Relaxed point defects in C3ON2F3 (P21/c)

Each is one defect in a periodic cell, named by the atoms that it adds and removes. Nearby atoms may have rearranged, and its site needn't be the most stable one. Unless it was free, the lattice is the bulk crystal's, which may come from another functional.

F in place of one C atom (C35F37N24O12, charge +3), loosely relaxed in r2SCAN+rVV10:
108
Lattice="-1.9047 4.5815 8.4581 10.7264 4.5815 0.0726 1.9047 9.1631 -8.4581" pbc="T T T"
C 2.154 9.406 -8.101
C 8.799 11.449 -7.249
F 7.65 11.971 -6.771
F 3.733 9.329 -6.541
O 10.734 12.745 -6.489
C 9.927 11.684 -6.276
F 6.324 9.554 -6.009
N 11.671 12.73 -5.467
F 5.524 7.723 -5.158
C 5.634 8.966 -5.153
N 10.225 10.992 -5.226
F 5.063 12.388 -5.164
C 11.324 11.665 -4.756
F 5.069 9.633 -4.256
F 8.058 13.193 -4.139
F 8.046 8.613 -3.99
C 1.352 6.676 -3.666
C 1.31 11.234 -3.654
N 2.464 7.332 -3.197
N 2.397 11.95 -3.22
N 0.975 5.631 -2.938
N 1.024 10.15 -2.946
F 7.572 10.45 -2.912
C 7.758 13.749 -2.949
C 7.796 9.142 -2.757
F 6.646 13.151 -2.482
F 6.661 8.562 -2.319
C 2.745 11.26 -2.184
O 9.675 12.467 -2.193
C 2.736 6.648 -2.132
O 1.982 10.167 -1.96
C 8.903 13.557 -1.99
O 1.904 5.612 -1.914
O 9.584 7.726 -1.87
C 8.931 8.898 -1.803
F 4.999 10.891 -1.654
F 4.99 6.283 -1.608
N 10.554 17.053 -1.398
C 3.861 6.861 -1.15
C 3.881 11.505 -1.222
N 10.628 12.479 -1.205
F 4.127 12.814 -1.101
F 4.098 8.175 -0.99
N 9.244 14.273 -0.97
F 4.072 3.629 -0.901
N 10.548 7.774 -0.874
N 9.341 9.699 -0.873
C 10.33 13.574 -0.518
C 10.355 8.973 -0.325
F 3.554 6.319 0.04
F 3.567 11.011 -0.006
F 7.198 11.97 0.035
F 7.164 16.604 0.028
F 3.454 1.778 0.097
F 7.138 7.302 0.062
C 0.419 9.396 0.529
C 0.456 4.845 0.691
N 1.184 13.263 0.872
N 10.514 6.092 0.98
N 1.475 8.656 0.987
F 6.703 14.71 1.029
F 6.582 5.46 1.108
F 6.717 10.109 1.075
N 1.503 4.106 1.18
N 0.177 10.515 1.201
C 6.928 11.42 1.226
N 0.2 5.961 1.344
C 6.792 6.771 1.251
F 5.664 7.357 1.672
F 5.771 11.976 1.68
O 0.375 2.018 1.802
C 1.853 9.363 1.998
O 8.797 12.779 2.006
O 8.641 8.151 2.07
C 1.87 4.828 2.191
C 7.908 7.018 2.244
O 1.142 10.495 2.192
C 8.039 11.686 2.207
O 1.15 5.948 2.353
F 4.115 9.714 2.472
F 4.14 5.088 2.715
C 2.995 9.125 2.948
N 9.72 12.805 3.036
F 3.233 7.824 3.116
N 9.576 8.168 3.073
C 2.992 4.561 3.16
N 8.269 6.313 3.27
N 8.35 11.002 3.26
C 9.409 11.73 3.74
C 9.309 7.042 3.762
F 2.719 9.687 4.143
F 6.016 8.545 4.161
F 2.709 5.089 4.359
C -0.555 6.746 4.828
F 5.489 10.408 5.182
F 5.593 5.888 5.332
N 0.52 7.434 5.333
C 5.712 9.093 5.352
N -0.883 5.652 5.495
F 4.595 8.523 5.82
O 7.684 7.853 6.076
C 6.857 8.888 6.309
C 0.83 6.706 6.355
O 0.047 5.618 6.521
F 3.063 6.306 6.986
N 7.17 9.592 7.349
C 1.929 6.909 7.37
C 8.287 8.936 7.772

F in place of one C atom (C35F37N24O12, charge -1), loosely relaxed in r2SCAN+rVV10:
108
Lattice="-1.9047 4.5815 8.4581 10.7264 4.5815 0.0726 1.9047 9.1631 -8.4581" pbc="T T T"
N 2.862 9.769 -7.231
C 8.652 11.352 -7.1
O 4.223 9.958 -6.699
F 7.541 11.995 -6.685
O 10.513 12.721 -6.351
C 9.794 11.605 -6.16
C 4.348 9.64 -5.416
F 5.25 12.522 -5.372
N 11.466 12.755 -5.333
F 4.006 8.376 -5.084
F 5.65 9.821 -5.082
N 10.152 10.907 -5.135
C 11.205 11.657 -4.662
F 3.613 10.452 -4.606
F 8.092 13.255 -4.178
F 7.993 8.585 -4.102
C 1.273 6.678 -3.592
C 1.269 11.321 -3.612
F 7.665 10.544 -3.187
N 2.321 7.401 -3.085
N 2.286 12.1 -3.134
N 1.085 10.182 -2.987
C 7.798 13.815 -2.986
N 0.991 5.571 -2.941
C 7.781 9.228 -2.939
F 6.645 13.274 -2.55
F 7.591 6.218 -2.368
F 6.616 8.794 -2.419
F 5.038 11.172 -2.395
O 9.728 7.942 -2.235
C 2.724 11.371 -2.159
O 9.71 12.516 -2.229
C 2.661 6.678 -2.075
C 8.924 8.985 -1.989
O 2.081 10.203 -2.007
C 8.907 13.566 -2.004
O 1.933 5.564 -1.912
F 4.918 6.312 -1.556
C 4.069 11.529 -1.509
N 10.683 7.94 -1.221
N 10.635 12.515 -1.185
F 4.305 12.803 -1.162
N 10.521 16.731 -1.226
F 4.085 3.682 -1.087
C 3.789 6.905 -1.112
F 4.037 8.208 -0.958
N 9.225 9.654 -0.926
N 9.174 14.229 -0.93
N 9.583 4.968 -0.671
C 10.335 8.971 -0.489
C 10.278 13.555 -0.466
F 4.22 10.736 -0.441
C 10.573 17.773 -0.429
F 3.494 6.372 0.093
F 7.047 7.391 0.086
F 7.016 11.858 0.064
F 7.042 16.378 0.12
N 1.834 12.287 0.161
C 1.004 13.297 0.422
C 0.393 4.789 0.587
C 0.313 9.383 0.619
N 1.5 4.114 1.038
N 1.468 8.77 1.036
F 6.544 5.522 1.1
F 2.899 12.23 1.138
F 6.519 10.04 1.172
N 0.053 5.844 1.291
C 6.788 6.832 1.283
C 6.753 11.358 1.29
F 6.472 14.623 1.292
N -0.085 10.387 1.365
F 5.669 7.405 1.776
F 5.644 11.953 1.756
O 8.776 8.057 1.935
O 8.679 12.667 1.989
C 1.807 4.811 2.08
C 1.743 9.455 2.098
C 7.943 7.046 2.217
C 7.913 11.593 2.217
O 1.008 5.866 2.304
O 0.874 10.436 2.368
F 4.031 9.82 2.51
F 4.02 5.38 2.641
C 2.96 4.632 3.027
N 9.711 8.081 2.973
C 2.913 9.278 3.024
N 9.637 12.678 3.001
F 3.144 7.967 3.233
N 8.211 6.411 3.308
N 8.243 10.908 3.262
C 9.326 7.089 3.744
C 9.329 11.618 3.712
F 2.675 9.861 4.216
F 2.601 5.045 4.26
F 6.002 9.143 4.699
C -0.594 6.665 4.783
N 0.523 7.36 5.173
F 5.694 5.966 5.289
N -0.912 5.64 5.54
C 5.862 9.472 6.002
C 0.863 6.701 6.232
O 7.55 7.839 6.379
F 4.737 8.874 6.45
O 0.072 5.662 6.522
F 3.187 6.55 6.472
C 7.061 9.016 6.781
C 2.061 6.945 7.108
F 1.973 6.281 8.26

F in place of one C atom (C35F37N24O12, charge -3), loosely relaxed in r2SCAN+rVV10:
108
Lattice="-1.9047 4.5815 8.4581 10.7264 4.5815 0.0726 1.9047 9.1631 -8.4581" pbc="T T T"
N 2.974 9.117 -7.788
C 8.892 11.346 -7.159
F 3.65 9.888 -6.801
F 7.749 11.928 -6.734
O 10.726 12.745 -6.426
C 10.01 11.638 -6.205
F 5.578 8.494 -5.567
N 11.683 12.798 -5.41
F 5.257 12.442 -5.347
N 10.359 10.963 -5.159
C 4.506 8.231 -4.685
C 11.418 11.721 -4.704
F 8.04 13.071 -4.203
F 4.415 9.496 -4.007
F 7.875 8.509 -3.881
F 5.209 7.473 -3.665
C 1.506 6.749 -3.644
C 1.261 11.311 -3.524
N 1.393 5.535 -3.151
F 7.715 10.572 -3.15
N 2.429 7.549 -3.025
N 2.32 12.041 -3.036
C 7.773 13.62 -3.003
C 7.812 9.27 -2.779
N 0.988 10.221 -2.849
F 6.643 13.058 -2.522
O 9.881 8.087 -2.311
O 9.742 12.383 -2.29
O 2.326 5.521 -2.12
C 2.887 6.752 -2.116
F 6.706 8.98 -2.079
C 8.911 13.408 -2.054
C 2.662 11.338 -2.01
C 9.035 9.054 -1.94
O 1.931 10.234 -1.821
F 4.891 10.945 -1.379
F 5.049 6.263 -1.308
N 10.894 8.069 -1.336
N 10.686 12.401 -1.256
F 4.332 3.573 -1.15
N 10.328 17.062 -1.168
C 3.934 6.992 -1.078
F 4.261 8.288 -1.006
C 3.762 11.595 -1.021
F 4.049 12.904 -0.953
N 9.187 14.089 -0.995
N 9.36 9.678 -0.858
C 10.545 9.054 -0.524
C 10.309 13.441 -0.54
F 3.752 1.809 -0.003
F 7.326 7.411 0.006
F 3.478 6.61 0.143
F 7.191 11.879 0.108
F 7.258 16.408 0.068
F 3.407 11.159 0.202
C -0.027 0.604 0.295
C 0.335 9.309 0.526
C 0.574 4.856 0.561
N 10.116 6.37 0.69
N 1.812 4.335 0.866
F 6.935 5.45 0.918
N 1.457 8.659 0.968
C 7.07 6.766 1.151
F 6.588 10.084 1.21
N -0.031 10.358 1.239
F 6.759 14.605 1.196
C 6.875 11.391 1.331
O 0.058 2.614 1.358
N 0.113 5.761 1.413
F 5.851 7.215 1.58
F 5.765 12.018 1.755
C 2.034 4.88 2.01
C 1.748 9.354 2.017
O 8.849 12.628 1.997
C 8.094 7.045 2.206
O 8.572 8.297 2.253
O 0.929 10.385 2.252
C 8.009 11.625 2.288
F 4.342 5.092 2.43
O 1.097 5.752 2.435
F 3.96 9.878 2.617
C 3.178 4.598 2.923
F 3.268 7.849 2.953
C 2.883 9.145 2.967
N 9.809 12.627 3.01
N 8.441 6.288 3.206
N 9.385 8.354 3.387
N 8.276 10.994 3.381
C 9.428 11.631 3.78
C 9.293 7.135 3.863
F 6.138 8.443 3.954
F 2.975 5.176 4.132
F 2.531 9.484 4.215
C -0.512 6.648 4.851
F 5.412 10.262 4.941
C 5.738 8.98 5.133
N 0.648 7.28 5.227
F 5.626 5.766 5.279
F 4.608 8.314 5.501
N -0.881 5.654 5.631
O 7.538 7.735 6.179
C 6.786 8.845 6.173
C 0.947 6.63 6.303
O 0.108 5.634 6.607
F 3.211 6.196 6.768
N 7.032 9.694 7.107
C 2.109 6.85 7.228
C 8.072 9.08 7.773

F in place of one C atom (C35F37N24O12, charge +2, atomic moments summing to 0.8 μB), loosely relaxed in r2SCAN+rVV10:
108
Lattice="-1.9047 4.5815 8.4581 10.7264 4.5815 0.0726 1.9047 9.1631 -8.4581" pbc="T T T"
C 2.2 9.324 -8.065
C 8.818 11.446 -7.255
F 7.667 11.961 -6.766
F 3.781 9.261 -6.521
O 10.744 12.745 -6.508
C 9.951 11.684 -6.293
F 6.317 9.562 -5.999
N 11.687 12.738 -5.476
F 5.546 7.716 -5.152
C 5.62 8.962 -5.155
N 10.248 10.998 -5.24
F 5.028 12.369 -5.199
C 11.344 11.682 -4.769
F 5.019 9.62 -4.274
F 8.062 13.197 -4.164
F 7.985 8.65 -4.022
C 1.364 6.682 -3.67
C 1.311 11.228 -3.654
N 2.474 7.341 -3.196
N 2.395 11.944 -3.207
N 0.979 5.648 -2.952
N 1.026 10.146 -2.961
C 7.77 13.748 -2.968
F 7.521 10.481 -2.933
C 7.756 9.175 -2.781
F 6.651 13.154 -2.502
F 6.626 8.59 -2.33
C 2.738 11.25 -2.171
O 9.674 12.459 -2.204
C 2.729 6.658 -2.125
O 9.589 7.785 -1.968
O 1.984 10.159 -1.959
C 8.912 13.546 -2.011
O 1.902 5.629 -1.909
C 8.903 8.929 -1.848
F 4.984 6.29 -1.6
F 4.996 10.886 -1.65
N 10.565 16.999 -1.377
C 3.874 11.496 -1.213
N 10.632 12.474 -1.197
C 3.851 6.868 -1.144
F 4.124 12.807 -1.092
N 10.551 7.822 -0.962
F 4.097 8.181 -0.978
N 9.248 14.267 -0.991
F 4.077 3.626 -0.887
N 9.279 9.701 -0.883
C 10.331 13.562 -0.524
C 10.318 8.98 -0.365
F 3.549 6.327 0.048
F 3.572 11.003 0.006
F 7.2 11.983 0.046
F 7.162 16.603 0.018
F 3.491 1.763 0.107
F 7.144 7.305 0.055
C 0.417 9.401 0.526
C 0.402 4.837 0.673
N 1.304 13.22 0.822
N -0.163 1.397 0.966
N 1.46 8.652 1.011
F 6.72 14.707 1.019
F 6.575 5.477 1.119
F 6.701 10.125 1.084
N 1.457 4.101 1.157
N 0.187 10.527 1.167
C 6.929 11.435 1.238
N 0.142 5.938 1.337
C 6.8 6.789 1.253
F 5.671 7.386 1.664
F 5.773 11.999 1.694
O 0.44 1.96 1.817
C 1.842 9.375 2.009
O 8.82 12.758 2.007
O 8.631 8.17 2.081
C 1.821 4.815 2.176
C 7.915 7.036 2.241
O 1.156 10.517 2.177
C 8.04 11.689 2.219
O 1.099 5.924 2.349
F 4.108 9.707 2.482
F 4.096 5.073 2.68
C 2.978 9.13 2.961
C 2.951 4.543 3.133
F 3.207 7.827 3.133
N 9.57 8.182 3.101
N 9.739 12.778 3.052
N 8.277 6.315 3.256
N 8.324 11.016 3.287
C 9.313 7.055 3.757
C 9.401 11.726 3.766
F 6.042 8.598 4.185
F 2.712 9.698 4.157
F 2.68 5.064 4.338
C -0.571 6.738 4.863
F 5.534 10.45 5.238
F 5.607 5.89 5.317
N 0.518 7.421 5.351
C 5.754 9.13 5.385
N -0.91 5.662 5.54
F 4.636 8.559 5.855
O 7.701 7.843 6.089
C 6.902 8.896 6.331
C 0.82 6.703 6.382
O 0.03 5.632 6.57
F 3.068 6.316 6.963
C 1.934 6.906 7.375
N 7.227 9.575 7.384
C 8.324 8.88 7.802

F in place of one C atom (C35F37N24O12, charge -2, atomic moments summing to 0.8 μB), loosely relaxed in r2SCAN+rVV10:
108
Lattice="-1.9047 4.5815 8.4581 10.7264 4.5815 0.0726 1.9047 9.1631 -8.4581" pbc="T T T"
C 8.827 11.341 -7.163
F 3.79 9.424 -6.93
F 7.678 11.884 -6.707
O 10.666 12.727 -6.42
C 9.956 11.613 -6.212
F 5.811 8.617 -5.469
N 11.614 12.779 -5.399
F 5.314 12.473 -5.259
N 10.302 10.938 -5.166
C 4.7 8.363 -4.654
C 11.351 11.698 -4.698
F 8.069 13.141 -4.2
F 4.526 9.602 -3.994
F 7.938 8.461 -3.83
C 1.423 6.737 -3.623
F 5.271 7.563 -3.63
C 1.316 11.305 -3.591
F 7.844 10.544 -3.201
N 2.418 7.508 -3.079
N 2.355 12.046 -3.079
N 1.204 5.588 -3.021
C 7.753 13.638 -2.987
N 1.034 10.207 -2.929
C 7.879 9.267 -2.762
F 6.65 12.997 -2.544
O 9.884 8.017 -2.19
O 9.719 12.423 -2.248
C 2.806 6.761 -2.099
F 6.75 9.049 -2.074
O 2.142 5.593 -1.993
C 2.677 11.34 -2.048
C 8.896 13.46 -2.036
C 9.066 9.029 -1.876
O 1.955 10.225 -1.883
F 4.909 10.969 -1.401
F 4.985 6.28 -1.317
N 10.323 16.937 -1.336
N 10.872 8.001 -1.205
N 10.667 12.477 -1.219
F 4.253 3.612 -1.099
C 3.872 7.004 -1.072
F 4.202 8.299 -1.013
C 3.767 11.596 -1.046
F 4.036 12.907 -0.954
N 9.172 14.172 -0.998
N 9.393 9.673 -0.808
C 10.296 13.54 -0.53
C 10.537 9.012 -0.431
F 3.672 1.819 0.008
F 7.37 7.381 -0.019
F 7.263 11.854 0.023
F 3.425 6.618 0.15
F 7.174 16.46 0.084
F 3.411 11.133 0.167
C 0.06 0.329 0.252
C 0.327 9.411 0.533
N 1.159 13.375 0.512
C 0.588 4.814 0.644
N 10.274 6.107 0.738
N 1.79 4.245 0.986
F 6.875 5.484 0.961
N 1.433 8.747 0.996
C 7.033 6.803 1.144
F 6.658 10.068 1.134
F 6.72 14.603 1.146
N -0.029 10.469 1.235
C 6.92 11.382 1.242
O 0.21 2.203 1.528
N 0.16 5.761 1.454
F 5.824 7.31 1.501
F 5.791 12.001 1.622
C 1.725 9.45 2.038
O 8.851 12.663 1.966
C 2.042 4.852 2.092
C 8.061 7.082 2.201
O 8.645 8.286 2.174
C 8.032 11.632 2.224
O 0.923 10.498 2.26
F 4.339 5.148 2.486
O 1.137 5.778 2.455
F 3.938 9.937 2.641
C 3.205 4.618 3.001
F 3.202 7.921 3.003
C 2.85 9.225 2.997
N 9.782 12.684 3.004
N 8.405 6.337 3.199
N 9.509 8.32 3.266
N 8.301 10.993 3.312
C 9.348 7.135 3.802
C 9.416 11.667 3.75
F 6.056 8.502 3.914
F 2.984 5.207 4.196
F 2.488 9.581 4.239
C -0.53 6.692 4.83
F 5.413 10.308 4.972
C 5.7 9.011 5.116
N 0.599 7.352 5.248
F 5.541 5.775 5.334
F 4.568 8.37 5.501
N -0.878 5.66 5.566
O 7.514 7.698 6.036
C 6.781 8.812 6.12
C 0.901 6.675 6.307
O 0.089 5.644 6.561
F 3.161 6.25 6.801
N 7.062 9.596 7.099
C 2.051 6.885 7.254
C 8.107 8.919 7.696

F in place of one O atom (C36F37N24O11, charge +1), loosely relaxed in r2SCAN+rVV10:
108
Lattice="-1.9047 4.5815 8.4581 10.7264 4.5815 0.0726 1.9047 9.1631 -8.4581" pbc="T T T"
N 3.132 9.292 -7.632
C 8.826 11.473 -7.231
F 7.693 12.054 -6.786
C 3.508 9.668 -6.493
O 10.758 12.754 -6.458
C 9.952 11.698 -6.258
F 5.804 9.818 -6.053
F 2.934 10.643 -5.796
C 4.71 9.098 -5.741
N 11.692 12.727 -5.421
N 10.238 10.997 -5.212
F 5.19 12.55 -5.082
C 11.333 11.666 -4.728
F 4.504 9.191 -4.421
F 8.104 13.1 -4.157
F 8.374 8.562 -4.021
C 1.346 6.646 -3.632
C 1.301 11.241 -3.627
N 2.414 11.926 -3.204
N 2.425 7.329 -3.13
F 7.505 14.927 -3.112
N 1.002 5.573 -2.95
C 7.795 13.625 -2.956
N 0.993 10.179 -2.919
F 7.757 10.355 -2.936
C 7.964 9.044 -2.837
F 6.817 8.432 -2.501
F 6.688 13.005 -2.502
C 2.763 11.223 -2.177
O 9.73 12.386 -2.187
C 2.713 6.624 -2.088
C 8.931 13.443 -1.992
O 1.923 5.554 -1.901
O 1.977 10.163 -1.935
C 9.009 8.746 -1.763
O 9.438 7.505 -1.703
F 5.024 10.782 -1.747
F 4.973 6.292 -1.554
C 3.941 11.423 -1.264
N 10.68 12.431 -1.17
N 10.554 17.134 -1.236
F 4.27 3.644 -1.115
C 3.829 6.847 -1.103
F 4.234 12.728 -1.15
N 9.23 14.166 -0.964
F 4.049 8.157 -0.919
N 9.478 9.601 -0.89
N 10.397 7.581 -0.509
C 10.336 13.502 -0.493
C 10.357 8.893 -0.173
F 3.565 1.925 0.03
F 3.675 10.929 -0.04
F 7.223 16.594 0.028
C 0.259 0.766 0.087
N 0.224 2.062 0.106
F 3.526 6.281 0.084
F 7.16 7.359 0.075
F 7.121 11.898 0.117
C 0.385 9.37 0.568
C 0.476 4.818 0.805
N 1.478 8.692 1.047
F 6.58 5.518 1.113
F 6.68 14.745 1.068
N 0.065 10.458 1.231
N 1.565 4.148 1.287
C 6.8 6.829 1.27
F 6.575 10.12 1.259
C 6.831 11.436 1.348
N 0.171 5.934 1.433
F 5.659 7.418 1.652
F 5.722 12.061 1.783
O 8.679 8.145 2.055
C 1.796 9.423 2.064
O 8.73 12.773 2.06
O 1.018 10.498 2.246
C 1.903 4.909 2.271
C 7.91 7.061 2.264
C 7.975 11.69 2.291
O 1.127 5.998 2.427
F 3.024 12.408 2.387
F 4.073 9.739 2.517
F 4.159 5.287 2.764
C 2.934 9.225 3.023
N 9.637 8.14 3.072
N 9.689 12.797 3.067
C 3.045 4.697 3.23
N 8.247 6.356 3.292
F 3.142 7.915 3.251
N 8.316 11.007 3.334
C 9.33 7.064 3.762
C 9.395 11.733 3.779
F 6.052 8.302 4.161
F 2.672 9.837 4.193
F 2.746 5.225 4.431
C -0.516 6.741 4.831
F 5.435 10.173 5.103
N 0.574 7.442 5.294
C 5.691 8.873 5.325
N -0.774 5.626 5.481
F 4.569 8.286 5.765
C 0.96 6.691 6.274
O 7.669 7.727 6.265
C 6.808 8.756 6.327
O 0.228 5.579 6.453
F 3.172 6.236 6.943
N 7.099 9.626 7.231
C 2.067 6.923 7.269
C 8.259 9.12 7.734

F in place of one O atom (C36F37N24O11, charge -1), loosely relaxed in r2SCAN+rVV10:
108
Lattice="-1.9047 4.5815 8.4581 10.7264 4.5815 0.0726 1.9047 9.1631 -8.4581" pbc="T T T"
N 3.095 9.19 -7.335
C 8.754 11.372 -7.194
F 7.632 11.961 -6.728
O 10.65 12.672 -6.432
C 3.59 9.504 -6.237
F 5.951 9.586 -6.169
C 9.887 11.593 -6.232
C 4.873 8.92 -5.688
F 3.139 10.431 -5.351
N 11.594 12.671 -5.415
F 5.189 12.38 -5.281
N 10.205 10.888 -5.194
C 11.286 11.596 -4.727
F 4.931 9.008 -4.341
F 8.088 13.197 -4.167
F 7.986 8.653 -4.057
C 1.349 6.621 -3.652
C 1.285 11.365 -3.572
N 2.438 7.334 -3.211
N 2.362 12.074 -3.092
F 7.536 10.531 -3.024
C 7.811 13.736 -2.964
N 1.045 5.566 -2.933
C 7.764 9.215 -2.853
N 1.002 10.266 -2.913
F 6.687 13.156 -2.49
F 6.653 8.664 -2.33
O 9.757 12.47 -2.258
C 2.769 6.657 -2.161
O 9.711 7.935 -2.196
C 2.713 11.346 -2.088
C 8.951 13.512 -2.013
O 2.004 5.583 -1.919
C 8.931 8.991 -1.938
O 1.971 10.247 -1.902
F 5.042 6.334 -1.688
F 4.983 10.957 -1.672
C 3.914 6.907 -1.219
N 10.675 7.917 -1.193
C 3.874 11.539 -1.161
N 10.71 12.474 -1.242
F 4.188 3.657 -1.1
N 9.028 5.127 -1.093
F 4.138 8.223 -1.08
F 4.139 12.841 -0.971
N 9.247 14.185 -0.952
N 10.556 17.202 -1.016
N 9.26 9.661 -0.882
C 10.358 8.955 -0.454
C 10.361 13.511 -0.517
F 3.68 1.837 -0.005
F 3.652 6.383 -0.006
F 7.254 7.395 -0.01
F 3.625 10.965 0.032
F 7.133 11.96 0.07
F 7.13 16.484 0.06
C -0.036 0.693 0.646
C 0.417 4.746 0.629
C 0.409 9.332 0.563
F 6.814 5.502 1.008
N 1.522 8.653 0.995
N 1.524 4.055 1.062
F 6.591 10.118 1.107
F 6.598 14.642 1.109
N 10.202 6.328 1.162
C 7.013 6.818 1.179
N 0.104 5.803 1.343
N 0.063 10.364 1.296
C 6.846 11.422 1.274
F 5.841 7.341 1.643
F 5.724 12.009 1.735
O 8.815 12.662 1.969
C 1.849 4.739 2.107
C 1.822 9.324 2.058
C 8.096 7.096 2.174
O 8.642 8.323 2.152
C 7.978 11.649 2.236
O 1.016 10.364 2.309
O 1.069 5.806 2.351
F 3.112 12.205 2.439
F 4.121 5.121 2.542
F 4.111 9.58 2.495
C 3.012 4.522 3.03
C 2.964 9.09 3.005
N 9.754 12.668 2.998
N 8.406 6.38 3.214
F 3.142 7.777 3.222
N 9.521 8.362 3.243
N 8.239 11.011 3.326
C 9.336 7.189 3.804
C 9.368 11.666 3.754
F 2.757 5.052 4.244
F 6.245 8.449 4.175
F 2.724 9.703 4.18
C -0.591 6.694 4.846
F 5.61 10.338 5.08
F 5.66 5.881 5.338
N 0.532 7.369 5.258
C 5.885 9.043 5.329
N -0.938 5.674 5.595
F 4.734 8.462 5.749
C 0.839 6.705 6.325
O 7.788 7.874 6.315
C 6.95 8.912 6.373
O 0.026 5.678 6.596
F 3.114 6.322 6.737
C 2.011 6.926 7.235
C 8.209 9.141 8.008
